Relaxed structures from a DFT study of these cases:
- an O vacancy with added F near the interface of orthorhombic Hf0.5Zr0.5O2(100) on amorphous SiO2
- an O vacancy near the interface of orthorhombic Hf0.5Zr0.5O2(100) on amorphous SiO2

They can include metastable forms and reference structures, such as a clean host or a free molecule. Learned potentials proposed many of the starting structures, and made any amorphous part.

A periodic cell (FHf25O174Si37Zr25, charge +1), relaxed in r2SCAN:
262
Lattice="11.3069 0 0 0.0483 11.343 0 0 0 25.8547" pbc="T T T"
O 11.189 10.281 0.012
O 6.745 1.066 0.144
O 2.876 6.01 0.146
O 4.952 7.65 0.192
O 7.272 8.836 0.225
O 9.316 1.887 0.261
O 0.342 6.774 0.296
O 2.452 10.92 0.347
O 4.875 4.106 0.401
Zr 2.444 1.845 0.924
Zr 9.121 4.118 0.921
Hf 1.095 4.967 0.91
Hf 3.564 9.296 1.016
Zr 11.309 8.609 1.152
Zr 6.852 10.687 1.243
Hf 5.926 2.772 1.347
Zr 4.655 5.846 1.265
Hf 10.48 0.618 1.409
Hf 8.243 7.399 1.376
O 8.817 10.74 1.718
O 4.272 1.579 1.751
O 10.928 3.683 1.803
O 6.606 6.195 1.841
O 1.872 8.445 1.861
O 0.958 1.094 2.438
O 7.712 3.316 2.418
O 2.048 3.42 2.418
O 5.335 10.085 2.372
O 9.935 7.925 2.535
O 8.914 5.611 2.563
O 4.18 7.915 2.615
O 6.506 1.018 2.737
O 3.249 5.59 2.667
O 11.061 10.235 2.656
O 0.728 6.119 2.92
O 7.505 8.682 2.934
O 5.317 4.007 3.004
O 3.03 10.716 3.008
O 9.81 1.615 3.095
Zr 4.618 0.498 3.593
Zr 0.288 2.862 3.586
Zr 7.082 5.106 3.625
Zr 2.444 7.333 3.586
Zr 9.299 9.698 3.688
Hf 5.664 8.595 3.915
Hf 1.273 10.887 3.946
Hf 7.975 1.806 4.006
Hf 3.455 4.079 4.006
Hf 10.33 6.309 3.985
O 3.521 1.987 4.426
O 10.355 4.252 4.493
O 5.834 6.526 4.452
O 1.256 8.79 4.479
O 8.128 11.088 4.512
O 0.544 1.293 5.005
O 9.588 8.099 5.046
O 5.097 10.332 5
O 7.323 3.553 5.053
O 2.783 5.826 5.136
O 1.701 3.57 5.216
O 8.485 5.838 5.2
O 3.953 8.099 5.216
O 10.745 10.394 5.25
O 6.245 1.259 5.351
O 6.971 8.782 5.628
O 9.218 2.042 5.738
O 4.699 4.241 5.715
O 0.202 6.522 5.706
O 2.482 11.079 5.694
Zr 2.332 1.808 6.249
Zr 4.612 6.366 6.233
Zr 0.106 8.638 6.244
Zr 9.153 4.095 6.265
Zr 6.929 10.841 6.287
Hf 10.423 0.661 6.579
Hf 5.887 2.853 6.622
Hf 1.399 5.156 6.646
Hf 8.148 7.423 6.575
Hf 3.673 9.698 6.563
O 4.159 1.679 7.117
O 6.44 6.152 7.114
O 1.976 8.548 7.109
O 10.996 3.989 7.15
O 8.759 10.93 7.152
O 0.869 1.155 7.592
O 9.909 7.966 7.623
O 5.388 10.32 7.619
O 7.668 3.443 7.728
O 3.217 5.67 7.739
O 8.816 5.698 7.829
O 4.377 7.994 7.817
O 11.096 10.226 7.803
O 2.048 3.421 7.933
O 6.576 1.159 8.021
O 7.543 8.814 8.169
O 0.794 6.279 8.336
O 9.815 1.787 8.427
O 5.246 3.73 8.412
O 3.093 10.823 8.384
Zr 9.275 9.775 8.847
Zr 4.749 0.745 8.94
Zr 0.211 2.908 8.94
Zr 6.974 5.105 8.876
Zr 2.568 7.472 8.851
Hf 1.253 10.841 9.141
Hf 10.243 6.439 9.162
Hf 5.728 8.941 9.199
Hf 3.411 4.121 9.32
Hf 7.985 1.919 9.366
F 6.335 7.013 9.478
O 1.245 8.772 9.64
O 10.357 4.379 9.826
O 3.576 2.03 10.047
O 8.388 11.316 10.002
O 0.692 1.246 10.105
O 5.115 5.312 10.192
O 9.626 8.172 10.188
O 2.643 5.905 10.349
O 5.183 10.591 10.258
O 8.442 5.958 10.378
O 4.044 8.216 10.384
O 10.773 10.383 10.367
O 7.306 3.698 10.454
O 1.639 3.582 10.633
O 6.282 1.471 10.737
O 7.095 9.075 10.858
O 11.3 6.577 11.054
O 2.238 10.864 11.147
O 9.208 2.237 11.159
O 4.636 4.341 11.173
Zr 0.208 8.681 11.449
Zr 2.2 1.577 11.523
Zr 9.077 4.309 11.489
Zr 4.231 6.639 11.617
Hf 10.021 0.419 11.656
Hf 8.228 7.601 11.745
Zr 6.804 10.957 11.723
Hf 1.2 5.278 11.881
O 6.262 6.568 12.077
Hf 6.024 2.986 12.201
O 2.004 8.248 12.214
O 10.869 3.996 12.528
Hf 3.325 9.732 12.515
O 0.283 1.478 12.603
O 8.514 11.17 12.643
O 9.876 8.226 12.817
O 2.96 5.801 12.95
O 8.732 5.872 12.948
O 11.026 10.326 12.945
O 3.485 0.784 12.999
O 5.265 10.382 13.173
O 6.138 1.291 13.264
O 1.887 3.245 13.275
O 7.476 3.846 13.288
O 4.582 7.886 13.314
Si 0.267 2.857 13.418
O 7.313 8.4 13.446
O 4.465 3.357 13.479
Si 6.114 7.374 13.541
O 0.741 5.84 13.831
Si 4.854 0.491 13.865
Si 10.312 9.286 13.993
Si 7.82 5.239 14.148
O 2.62 9.876 14.323
Si 3.145 3.473 14.39
Si 2.201 6.082 14.429
O 6.495 6.128 14.555
O 0.261 8.659 14.792
O 11.015 2.675 14.866
O 9.185 9.619 15.101
O 2.857 4.824 15.224
O 2.474 7.405 15.288
Si 1.788 8.878 15.281
O 4.783 0.639 15.481
O 2.87 2.285 15.454
O 8.694 5.05 15.478
O 0.355 0.282 15.976
Si 11.054 1.759 16.199
Si 4.094 1.813 16.403
O 5.036 3.148 16.524
O 9.503 7.393 16.458
O 9.503 1.565 16.595
Si 9.155 8.977 16.61
Si 9.413 5.806 16.734
O 1.664 9.489 16.784
O 10.808 5.037 17.035
Si 0.472 10.512 17.181
O 0.545 2.647 17.287
O 7.487 3.072 17.293
O 7.712 9.161 17.372
O 10.354 9.744 17.403
Si 6.03 3.583 17.735
Si 8.69 2.173 17.849
O 3.651 1.398 17.904
Si 11.084 3.825 18.099
O 6.088 5.16 18.117
O 8.631 5.578 18.11
O 0.732 0.034 18.511
O 8.076 0.943 18.677
O 9.732 3.109 18.678
Si 7.033 8.922 18.859
O 5.555 2.754 19.035
Si 7.32 5.816 18.989
O 5.426 9.074 19.162
O 0.672 4.337 19.312
O 7.278 7.389 19.257
Si 4.252 1.856 19.363
O 1.268 6.915 19.669
O 7.772 9.948 19.863
Si 8.413 0.054 19.979
Si 0.277 10.963 19.994
O 0.544 9.388 20.052
O 4.734 0.551 20.155
O 10.03 11.239 20.159
Si 1.158 5.447 20.349
O 3.285 2.668 20.392
O 7.46 5.065 20.404
O 3.07 8.746 20.411
Si 1.536 8.248 20.558
Si 4.676 8.803 20.599
O 2.626 5.116 20.905
O 0.978 0.461 21.127
O 5.072 4.381 21.177
O 7.898 0.863 21.25
O 5.186 7.443 21.325
Si 3.563 3.926 21.415
O 0.176 5.526 21.639
Si 4.689 0.162 21.733
Si 6.574 4.618 21.677
O 5.07 9.935 21.696
O 1.061 7.948 22.083
O 7.198 3.253 22.249
O 3.25 0.41 22.357
Si 7.208 1.66 22.433
Si 1.685 0.663 22.547
O 5.719 1.057 22.599
O 6.499 5.769 22.818
Si 0.449 6.622 22.808
Si 5.465 7.019 22.867
O 3.381 3.692 23.015
O 1.399 2.145 23.135
O 4.089 6.679 23.632
O 10.397 6.772 23.662
O 6.181 8.217 23.716
O 1.217 10.928 23.653
O 8.099 1.405 23.766
O 1.61 6.203 23.84
Si 2.518 2.858 24.106
Si 2.825 6.939 24.64
O 3.32 1.738 24.937
O 2.653 8.47 25.14
Si 10.193 6.443 25.247
Si 5.892 8.677 25.218
Si 1.143 11.109 25.238
Si 7.936 1.906 25.265
O 1.882 3.589 25.464
O 10.689 4.792 25.495
O 7.439 3.407 25.63
O 5.219 10.103 25.601
O 0.605 1.236 25.767
O 8.645 5.899 25.797
O 9.691 7.991 25.837

A periodic cell (FHf25O174Si37Zr25, charge +1), relaxed in HSE06:
262
Lattice="11.3069 0 0 0.0483 11.343 0 0 0 25.8547" pbc="T T T"
O 9.707 7.982 0.009
O 11.219 10.26 0.043
O 6.766 1.061 0.172
O 2.896 6.001 0.154
O 4.968 7.654 0.236
O 9.332 1.876 0.279
O 0.36 6.773 0.313
O 7.284 8.843 0.274
O 4.912 4.118 0.408
O 2.471 10.92 0.38
Zr 2.446 1.829 0.948
Zr 9.14 4.112 0.936
Hf 1.111 4.964 0.929
Hf 3.577 9.288 1.051
Zr 11.321 8.592 1.179
Zr 4.671 5.835 1.272
Zr 6.855 10.694 1.282
Hf 10.49 0.598 1.432
Hf 5.939 2.77 1.357
Hf 8.255 7.389 1.399
O 4.267 1.605 1.798
O 10.935 3.704 1.84
O 8.813 10.736 1.759
O 6.611 6.191 1.86
O 1.884 8.449 1.889
O 7.716 3.319 2.421
O 2.049 3.408 2.441
O 5.369 10.097 2.441
O 0.961 1.089 2.466
O 9.945 7.924 2.544
O 8.912 5.602 2.581
O 6.502 1.027 2.743
O 3.262 5.594 2.66
O 4.192 7.936 2.67
O 11.063 10.228 2.681
O 0.751 6.133 2.923
O 5.325 4.026 3.008
O 7.525 8.659 2.993
O 3.051 10.742 3.048
O 9.822 1.621 3.104
Zr 4.627 0.509 3.624
Zr 0.292 2.842 3.603
Zr 7.074 5.101 3.627
Zr 2.462 7.329 3.6
Zr 9.295 9.696 3.706
Hf 7.975 1.81 4.005
Hf 3.453 4.076 4.006
Hf 10.353 6.282 3.977
Hf 5.683 8.596 3.979
Hf 1.286 10.884 3.979
O 3.546 1.989 4.485
O 10.383 4.232 4.517
O 5.893 6.546 4.487
O 1.289 8.798 4.495
O 8.121 11.094 4.532
O 0.539 1.282 5.043
O 7.333 3.555 5.046
O 9.607 8.07 5.019
O 2.789 5.822 5.107
O 5.11 10.35 5.074
O 1.718 3.549 5.228
O 8.52 5.792 5.198
O 6.223 1.3 5.337
O 3.988 8.088 5.271
O 10.742 10.373 5.256
O 9.197 2.012 5.74
O 4.712 4.276 5.708
O 0.221 6.541 5.693
O 7.004 8.82 5.738
O 2.504 11.09 5.729
Zr 0.129 8.623 6.228
Zr 2.345 1.799 6.29
Zr 9.165 4.048 6.288
Zr 4.59 6.355 6.277
Zr 6.899 10.909 6.295
Hf 8.169 7.346 6.473
Hf 10.408 0.634 6.598
Hf 5.871 2.893 6.641
Hf 1.4 5.144 6.634
Hf 3.694 9.692 6.631
O 6.446 6.261 7.1
O 1.957 8.569 7.113
O 4.172 1.742 7.215
O 10.991 4.035 7.156
O 8.722 10.769 7.163
O 0.85 1.161 7.612
O 9.864 7.997 7.608
O 7.622 3.51 7.695
O 3.163 5.675 7.68
O 5.486 10.236 7.744
O 8.794 5.721 7.821
O 11.136 10.238 7.787
O 2.019 3.409 7.931
O 4.277 7.997 7.874
O 6.585 1.204 7.975
O 9.785 1.928 8.328
O 0.759 6.302 8.312
O 5.266 3.975 8.421
F 7.488 8.411 8.372
O 3.122 10.826 8.383
Zr 9.397 9.686 8.831
Zr 0.202 2.914 8.932
Zr 6.931 5.283 8.9
Zr 2.491 7.429 8.863
Zr 4.82 0.662 8.988
Hf 10.222 6.412 9.176
Hf 1.279 10.839 9.163
Hf 7.939 2.127 9.294
Hf 3.447 4.043 9.351
Hf 5.555 8.752 9.399
O 1.219 8.775 9.639
O 8.713 0.236 9.71
O 5.675 6.627 9.681
O 10.332 4.395 9.816
O 7.798 10.549 9.893
O 3.575 1.969 10.005
O 0.594 1.227 10.122
O 2.74 5.828 10.246
O 9.574 8.155 10.212
O 7.289 3.777 10.423
O 8.416 5.994 10.391
O 10.769 10.347 10.359
O 5.019 10.51 10.387
O 3.858 8.209 10.527
O 6.312 1.424 10.606
O 1.627 3.544 10.62
O 11.327 6.575 11.004
O 6.789 8.806 11.03
O 9.201 2.294 11.119
O 4.667 4.306 11.059
O 2.241 10.877 11.125
Zr 2.192 1.579 11.519
Zr 9.063 4.316 11.508
Zr 4.462 6.404 11.454
Zr 0.138 8.666 11.457
Hf 10.095 0.486 11.614
Hf 1.248 5.281 11.847
Hf 8.21 7.56 11.84
Zr 6.653 10.911 11.778
Hf 5.931 3.062 12.117
O 6.372 6.339 12.186
O 1.835 8.281 12.281
Hf 3.352 9.559 12.331
O 8.469 11.174 12.378
O 10.887 4.026 12.512
O 0.317 1.532 12.622
O 3.007 5.848 12.823
O 9.869 8.238 12.856
O 10.938 10.387 12.936
O 3.449 0.984 12.978
O 8.774 5.841 12.996
O 6.044 1.266 13.123
O 7.468 3.832 13.236
O 4.621 7.765 13.159
O 5.147 10.394 13.211
O 1.918 3.328 13.269
Si 0.308 2.922 13.427
O 7.283 8.295 13.537
O 4.55 3.429 13.572
Si 6.098 7.246 13.578
Si 4.759 0.537 13.834
O 0.809 5.881 13.759
Si 10.312 9.327 14.006
Si 7.813 5.183 14.159
O 2.673 9.905 14.171
Si 2.279 6.165 14.317
Si 3.186 3.555 14.389
O 6.487 6.045 14.635
O 0.285 8.753 14.786
O 11.049 2.722 14.869
O 9.179 9.634 15.115
O 2.921 4.941 15.162
O 2.52 7.488 15.18
Si 1.846 8.966 15.175
O 4.747 0.725 15.446
O 2.862 2.405 15.481
O 8.704 5.013 15.486
O 0.341 0.327 15.98
Si 11.054 1.804 16.199
Si 4.084 1.886 16.401
O 9.507 7.385 16.437
O 9.498 1.633 16.581
O 5.042 3.197 16.561
Si 9.194 8.971 16.616
Si 9.407 5.801 16.732
O 1.754 9.578 16.686
O 10.804 5.05 17.062
Si 0.525 10.526 17.146
O 0.54 2.666 17.308
O 7.481 3.091 17.34
O 7.774 9.165 17.416
O 10.43 9.715 17.373
Si 6.029 3.61 17.776
O 3.648 1.441 17.896
Si 8.698 2.198 17.861
Si 11.084 3.842 18.12
O 8.62 5.599 18.108
O 6.088 5.182 18.174
O 0.785 0.01 18.503
O 8.12 0.95 18.683
O 9.734 3.128 18.699
Si 7.076 8.933 18.893
Si 7.335 5.834 19.02
O 5.55 2.765 19.064
O 5.465 9.069 19.184
O 0.674 4.341 19.336
O 7.32 7.405 19.306
Si 4.244 1.868 19.362
O 1.298 6.902 19.688
O 7.791 9.977 19.895
Si 8.461 0.07 19.988
O 0.582 9.373 20.043
Si 0.321 10.946 19.981
O 4.701 0.546 20.139
O 10.076 11.226 20.139
O 3.296 2.672 20.414
O 7.472 5.08 20.434
Si 1.176 5.441 20.372
O 3.099 8.724 20.425
Si 1.563 8.237 20.566
Si 4.703 8.802 20.612
O 2.641 5.104 20.93
O 1.011 0.42 21.143
O 5.088 4.37 21.239
O 7.986 0.9 21.262
Si 3.575 3.917 21.444
O 5.216 7.46 21.362
Si 4.699 0.172 21.718
Si 6.596 4.628 21.709
O 0.198 5.53 21.664
O 5.079 9.948 21.697
O 1.067 7.955 22.087
O 7.235 3.268 22.275
O 3.279 0.423 22.386
Si 7.247 1.672 22.43
O 5.757 1.066 22.547
Si 1.706 0.64 22.565
O 6.521 5.782 22.847
Si 0.466 6.633 22.823
Si 5.491 7.033 22.899
O 3.365 3.674 23.038
O 1.401 2.112 23.167
O 4.118 6.692 23.666
O 10.418 6.768 23.686
O 1.252 10.909 23.682
O 8.099 1.397 23.786
O 6.197 8.227 23.762
O 1.632 6.235 23.854
Si 2.514 2.837 24.132
Si 2.848 6.946 24.663
O 3.324 1.733 24.976
O 2.685 8.47 25.179
Si 7.954 1.897 25.283
Si 10.211 6.441 25.27
Si 5.909 8.678 25.264
Si 1.165 11.094 25.265
O 1.884 3.567 25.494
O 10.703 4.792 25.525
O 7.467 3.397 25.651
O 5.239 10.101 25.663
O 0.618 1.213 25.799
O 8.67 5.892 25.829

A periodic cell (FHf25O174Si37Zr25, charge +1), relaxed in HSE06:
262
Lattice="11.3069 0 0 0.0483 11.343 0 0 0 25.8547" pbc="T T T"
O 9.699 7.984 0.009
O 11.214 10.261 0.036
O 2.89 6.007 0.143
O 6.758 1.073 0.153
O 4.964 7.657 0.222
O 9.326 1.895 0.281
O 0.352 6.777 0.315
O 7.278 8.844 0.257
O 4.913 4.138 0.408
O 2.466 10.924 0.364
Zr 2.436 1.83 0.939
Zr 9.129 4.123 0.941
Hf 1.108 4.97 0.926
Hf 3.573 9.292 1.032
Zr 11.306 8.595 1.179
Hf 5.934 2.782 1.346
Zr 4.652 5.852 1.275
Zr 6.843 10.699 1.255
Hf 10.485 0.604 1.412
Hf 8.241 7.399 1.401
O 8.803 10.748 1.739
O 4.263 1.613 1.775
O 10.922 3.726 1.845
O 6.588 6.22 1.885
O 1.873 8.457 1.871
O 0.943 1.102 2.448
O 7.702 3.334 2.416
O 2.033 3.409 2.437
O 5.346 10.089 2.4
O 3.22 5.587 2.638
O 8.889 5.619 2.597
O 4.174 7.92 2.648
O 9.927 7.932 2.553
O 6.501 1.023 2.715
O 11.047 10.236 2.667
O 0.72 6.148 2.937
O 5.31 4.036 3.013
O 7.509 8.679 2.972
O 3.032 10.748 3.018
O 9.817 1.634 3.092
Zr 4.614 0.502 3.59
Zr 0.275 2.86 3.602
Zr 7.053 5.131 3.642
Zr 2.432 7.339 3.584
Zr 9.284 9.713 3.689
Hf 7.98 1.811 3.976
Hf 3.441 4.07 3.99
Hf 10.325 6.3 3.999
Hf 5.663 8.58 3.958
Hf 1.27 10.89 3.959
O 3.529 1.993 4.442
O 10.352 4.256 4.534
O 5.83 6.527 4.516
O 1.267 8.8 4.479
O 8.139 11.111 4.515
O 0.524 1.296 5.016
O 7.31 3.553 5.029
O 9.612 8.118 5.045
O 5.083 10.329 5.021
O 2.779 5.814 5.085
O 1.698 3.557 5.222
O 8.474 5.845 5.247
O 6.22 1.256 5.266
O 3.934 8.085 5.251
O 10.742 10.395 5.252
O 4.701 4.266 5.747
O 0.204 6.564 5.705
O 7.006 8.827 5.658
O 2.452 11.071 5.705
O 9.163 2.044 5.751
Zr 2.309 1.786 6.264
Zr 9.094 4.083 6.292
Zr 4.461 6.344 6.264
Zr 0.134 8.671 6.253
Zr 6.883 10.87 6.275
Hf 5.873 2.79 6.534
Hf 10.377 0.642 6.588
Hf 1.321 5.139 6.633
Hf 8.265 7.517 6.55
Hf 3.674 9.708 6.611
O 4.151 1.535 7.053
F 6.477 6.366 7.069
O 1.953 8.596 7.131
O 10.916 4.012 7.175
O 8.706 10.835 7.152
O 0.82 1.161 7.588
O 3.022 5.76 7.608
O 9.962 8.011 7.636
O 7.498 3.559 7.713
O 5.433 10.243 7.651
O 8.784 5.784 7.845
O 4.321 7.962 7.841
O 11.052 10.264 7.821
O 6.571 1.161 7.926
O 1.974 3.407 7.952
O 0.752 6.291 8.346
O 7.566 8.589 8.291
O 9.74 1.827 8.386
O 4.935 3.347 8.353
O 3.083 10.809 8.388
O 5.155 4.743 8.529
Zr 4.749 0.676 8.932
Zr 0.149 2.898 8.946
Zr 2.513 7.458 8.865
Zr 9.245 9.777 8.891
Zr 7.126 5.324 9.04
Hf 1.228 10.851 9.148
Hf 10.267 6.472 9.205
Hf 7.916 1.969 9.342
Hf 5.742 8.76 9.281
Hf 3.304 3.987 9.48
O 1.208 8.788 9.637
O 5.866 6.725 9.704
O 10.313 4.389 9.828
O 3.468 1.908 10.032
O 8.319 11.337 9.952
O 0.62 1.245 10.108
O 9.632 8.204 10.232
O 5.192 10.526 10.226
O 2.741 5.872 10.266
O 7.325 3.785 10.401
O 10.725 10.417 10.362
O 8.498 6.024 10.465
O 3.935 8.221 10.511
O 6.209 1.52 10.616
O 1.6 3.578 10.667
O 7.069 9.029 10.928
O 11.334 6.595 11.031
O 9.158 2.258 11.143
O 4.651 4.3 11.083
O 2.228 10.832 11.15
Zr 4.485 6.434 11.426
Zr 9.085 4.307 11.545
Zr 0.159 8.717 11.45
Zr 2.157 1.516 11.565
Hf 9.991 0.452 11.665
Zr 6.747 11.018 11.67
Hf 1.256 5.332 11.893
Hf 8.258 7.625 11.861
Hf 5.911 3.083 12.15
O 6.404 6.408 12.156
O 1.85 8.235 12.269
Hf 3.369 9.509 12.328
O 10.892 4.04 12.543
O 0.259 1.528 12.616
O 8.463 11.161 12.58
O 3.055 5.845 12.846
O 9.919 8.229 12.882
O 10.98 10.371 12.942
O 3.467 0.988 12.988
O 8.793 5.854 13.017
O 6.081 1.292 13.128
O 4.636 7.781 13.147
O 5.188 10.418 13.07
O 7.475 3.857 13.234
O 1.91 3.295 13.299
Si 0.298 2.908 13.439
O 7.293 8.33 13.529
O 4.547 3.422 13.603
Si 6.118 7.273 13.565
Si 4.801 0.517 13.792
O 0.849 5.887 13.801
Si 10.364 9.318 14.029
Si 7.824 5.202 14.165
O 2.732 9.871 14.177
Si 2.331 6.148 14.345
Si 3.18 3.519 14.415
O 6.49 6.065 14.615
O 0.341 8.747 14.804
O 11.041 2.699 14.882
O 9.229 9.615 15.136
O 2.929 4.906 15.192
O 2.578 7.47 15.209
Si 1.902 8.948 15.195
O 4.776 0.676 15.413
O 2.877 2.357 15.498
O 8.69 5.014 15.504
O 0.368 0.302 15.98
Si 11.067 1.773 16.208
Si 4.12 1.829 16.384
O 5.072 3.147 16.543
O 9.535 7.367 16.457
O 9.516 1.579 16.6
Si 9.232 8.954 16.635
Si 9.419 5.784 16.744
O 1.806 9.571 16.701
O 10.809 5.015 17.056
Si 0.564 10.507 17.151
O 0.55 2.639 17.315
O 7.504 3.066 17.33
O 7.809 9.156 17.43
O 10.475 9.688 17.389
Si 6.048 3.579 17.759
O 3.695 1.386 17.885
Si 8.708 2.164 17.866
Si 11.088 3.814 18.123
O 6.107 5.155 18.149
O 8.643 5.581 18.127
O 0.818 -0.001 18.504
O 8.106 0.927 18.692
O 9.742 3.095 18.703
Si 7.091 8.919 18.896
Si 7.339 5.812 19.012
O 5.566 2.75 19.055
O 5.479 9.07 19.184
O 0.667 4.326 19.34
O 7.312 7.383 19.293
Si 4.265 1.846 19.352
O 1.29 6.891 19.685
O 7.811 9.95 19.91
Si 8.468 0.05 19.992
O 0.585 9.367 20.048
Si 0.333 10.94 19.976
O 10.088 11.228 20.119
O 4.725 0.538 20.151
O 3.302 2.657 20.388
O 7.467 5.064 20.43
Si 1.168 5.431 20.37
O 3.103 8.707 20.411
Si 1.566 8.226 20.561
Si 4.706 8.792 20.605
O 2.633 5.089 20.921
O 1.018 0.42 21.137
O 5.082 4.357 21.223
O 7.999 0.874 21.273
O 5.22 7.446 21.35
Si 3.571 3.901 21.425
Si 4.705 0.159 21.727
Si 6.588 4.61 21.7
O 0.191 5.524 21.663
O 5.066 9.931 21.703
O 1.071 7.945 22.084
O 7.225 3.248 22.263
O 3.283 0.427 22.386
Si 7.254 1.654 22.431
Si 1.709 0.639 22.559
O 5.77 1.037 22.563
O 6.511 5.762 22.841
Si 0.46 6.629 22.82
Si 5.489 7.018 22.887
O 3.362 3.662 23.022
O 1.395 2.109 23.161
O 4.11 6.689 23.65
O 10.413 6.772 23.686
O 6.201 8.211 23.748
O 1.249 10.904 23.67
O 8.116 1.403 23.784
O 1.624 6.227 23.852
Si 2.507 2.839 24.123
Si 2.843 6.947 24.649
O 3.317 1.739 24.97
O 2.683 8.472 25.16
Si 5.906 8.676 25.244
Si 7.952 1.911 25.277
Si 10.204 6.443 25.27
Si 1.159 11.092 25.251
O 1.875 3.571 25.487
O 10.693 4.797 25.524
O 7.461 3.409 25.644
O 5.236 10.102 25.631
O 0.609 1.213 25.78
O 8.659 5.898 25.836
